Relaxed crystal structures

Cu3Re2O10 (R-3m), relaxed in r2SCAN+U:
{"group": "R-3m", "cell": {"a": 6.562, "c": 18.972}, "sites": [["Cu", "9e", 0.5, 0, 0], ["Re", "6c", 0, 0, 0.2062], ["O", "6c", 0, 0, 0.1162], ["O", "6c", 0, 0, 0.33], ["O", "18h", 0.517, 0.483, 0.1035]]}

CuFeO2 (I41cd), relaxed in r2SCAN+U:
{"group": "I4_1cd", "cell": {"a": 11.373, "c": 11.186}, "sites": [["Cu", "8a", 0, 0, 0], ["Cu", "16b", 0.1282, 0.2146, 0.3287], ["Fe", "8a", 0, 0, 0.2422], ["Fe", "16b", 0.1194, 0.2436, 0.8924], ["O", "16b", 0.0026, 0.1238, 0.8619], ["O", "16b", 0.0303, 0.3795, 0.884], ["O", "16b", 0.2033, 0.2602, 0.0356]]}

CuFeO2 (I213), relaxed in r2SCAN+U:
{"group": "I2_13", "cell": {"a": 9.297}, "sites": [["Fe", "12b", 0.2494, 0, 0.25], ["Cu", "12b", 0.8436, 0, 0.25], ["O", "24c", 0.1279, 0.3508, 0.1247]]}

NaCuO2 (R-3m), relaxed in r2SCAN+U:
{"group": "R-3m", "cell": {"a": 2.975, "c": 15.701}, "sites": [["Cu", "3a", 0, 0, 0], ["Na", "3b", 0, 0, 0.5], ["O", "6c", 0, 0, 0.2664]]}

CuFeO2 (P3m1), relaxed in r2SCAN+U:
{"group": "P3m1", "cell": {"a": 3.229, "c": 5.3}, "sites": [["Fe", "1b", "1/3", "2/3", 0.093], ["O", "1b", "1/3", "2/3", 0.4337], ["Cu", "1c", "2/3", "1/3", 0.5891], ["O", "1c", "2/3", "1/3", -0.019]]}

CuFeO2 (R-3), relaxed in r2SCAN+U:
{"group": "R-3", "cell": {"a": 16.126, "c": 9.817}, "sites": [["Fe", "18f", -0.0027, 0.1237, 0.2531], ["Fe", "18f", 0.6595, 0.9551, 0.5949], ["Cu", "18f", 0.8408, 0.989, 0.4421], ["Cu", "18f", 0.5041, 0.924, 0.7786], ["O", "18f", 0.1069, 0.1088, 0.2687], ["O", "18f", 0.0398, 0.2115, 0.1068], ["O", "18f", 0.782, 0.9686, 0.6101], ["O", "18f", 0.6784, 0.0309, 0.44]]}

CuFeO2 (R-3), relaxed in HSE06:
{"group": "R-3", "cell": {"a": 16.276, "c": 9.817}, "sites": [["Fe", "18f", 0.0047, 0.1274, 0.2587], ["Fe", "18f", 0.662, 0.9554, 0.5852], ["Cu", "18f", 0.8428, 0.9948, 0.4344], ["Cu", "18f", 0.5094, 0.931, 0.7776], ["O", "18f", 0.1069, 0.1027, 0.2662], ["O", "18f", 0.0479, 0.2201, 0.122], ["O", "18f", 0.7855, 0.9732, 0.6018], ["O", "18f", 0.6771, 0.029, 0.429]]}

CuCoO2 (P-1), relaxed in r2SCAN+U:
{"group": "P-1", "cell": {"a": 8.149, "b": 9.26, "c": 9.727, "alpha": 111, "beta": 105.92, "gamma": 106.31}, "sites": [["Cu", "2i", 0.0234, 0.0951, 0.2582], ["Cu", "2i", 0.1647, 0.2425, 0.0329], ["Cu", "2i", 0.2365, 0.8192, 0.5788], ["Cu", "2i", 0.3239, 0.8633, 0.2686], ["Cu", "2i", 0.3367, 0.5687, 0.0823], ["Cu", "2i", 0.3646, 0.5326, 0.7386], ["Co", "2i", 0.0557, 0.2966, 0.7375], ["Co", "2i", 0.1668, 0.745, 0.8895], ["Co", "2i", 0.2651, 0.5407, 0.3632], ["Co", "2i", 0.3211, 0.2, 0.5626], ["Co", "2i", 0.3957, 0.1221, 0.8745], ["Co", "2i", 0.4253, 0.1552, 0.2366], ["O", "2i", 0.1029, 0.2994, 0.2097], ["O", "2i", 0.1241, 0.1477, 0.8164], ["O", "2i", 0.1598, 0.3014, 0.5796], ["O", "2i", 0.2053, 0.7389, 0.3574], ["O", "2i", 0.2067, 0.8784, 0.7752], ["O", "2i", 0.2107, 0.5452, 0.8824], ["O", "2i", 0.2631, 0.0858, 0.3378], ["O", "2i", 0.336, 0.649, 0.5934], ["O", "2i", 0.3642, 0.9127, 0.1044], ["O", "2i", 0.3807, 0.0658, 0.6467], ["O", "2i", 0.4194, 0.2571, 0.0933], ["O", "2i", 0.4609, 0.589, 0.2838]]}

CuFeO2 (P-1), relaxed in r2SCAN+U:
{"group": "P-1", "cell": {"a": 8.597, "b": 9.193, "c": 9.519, "alpha": 108.92, "beta": 105.54, "gamma": 106.46}, "sites": [["Cu", "2i", 0.0107, 0.1018, 0.2312], ["Cu", "2i", 0.095, 0.2333, 0.0101], ["Cu", "2i", 0.303, 0.8609, 0.5528], ["Cu", "2i", 0.2837, 0.8102, 0.2295], ["Cu", "2i", 0.3411, 0.5451, 0.1019], ["Cu", "2i", 0.3807, 0.5468, 0.7636], ["Fe", "2i", 0.072, 0.3063, 0.7415], ["Fe", "2i", 0.1987, 0.7418, 0.9058], ["Fe", "2i", 0.2478, 0.5255, 0.3748], ["Fe", "2i", 0.3327, 0.2336, 0.5456], ["Fe", "2i", 0.363, 0.1103, 0.8518], ["Fe", "2i", 0.4232, 0.1427, 0.2265], ["O", "2i", 0.0646, 0.3122, 0.201], ["O", "2i", 0.1082, 0.1415, 0.8108], ["O", "2i", 0.1802, 0.3341, 0.5986], ["O", "2i", 0.153, 0.6955, 0.316], ["O", "2i", 0.2178, 0.8972, 0.8106], ["O", "2i", 0.231, 0.535, 0.8999], ["O", "2i", 0.2538, 0.135, 0.3194], ["O", "2i", 0.3715, 0.6866, 0.5982], ["O", "2i", 0.4032, 0.914, 0.1243], ["O", "2i", 0.3302, 0.0884, 0.6391], ["O", "2i", 0.4349, 0.2392, 0.0787], ["O", "2i", 0.4603, 0.563, 0.3063]]}

CuFeO3 (P63/mmc), relaxed in r2SCAN+U:
{"group": "P6_3/mmc", "cell": {"a": 3.196, "c": 11.725}, "sites": [["Cu", "2a", 0, 0, 0], ["Fe", "2c", "1/3", "2/3", 0.25], ["O", "2b", 0, 0, 0.25], ["O", "4f", "1/3", "2/3", 0.0796]]}

CuRu2O6 (Pbcn), relaxed in r2SCAN+U:
{"group": "Pbcn", "cell": {"a": 13.357, "b": 5.683, "c": 4.997}, "sites": [["Cu", "4c", 0, 0.1595, 0.25], ["Ru", "8d", 0.1635, 0.3461, 0.7939], ["O", "8d", 0.0927, 0.3954, 0.4661], ["O", "8d", 0.0809, 0.1235, 0.9329], ["O", "8d", 0.2549, 0.1212, 0.6214]]}

CuRuO4 (Cmmm), relaxed in r2SCAN+U:
{"group": "Cmmm", "cell": {"a": 6.262, "b": 6.32, "c": 3.107}, "sites": [["Ru", "2a", 0, 0, 0], ["Cu", "2c", 0.5, 0, 0.5], ["O", "4h", 0.1966, 0, 0.5], ["O", "4i", 0, 0.2827, 0]]}
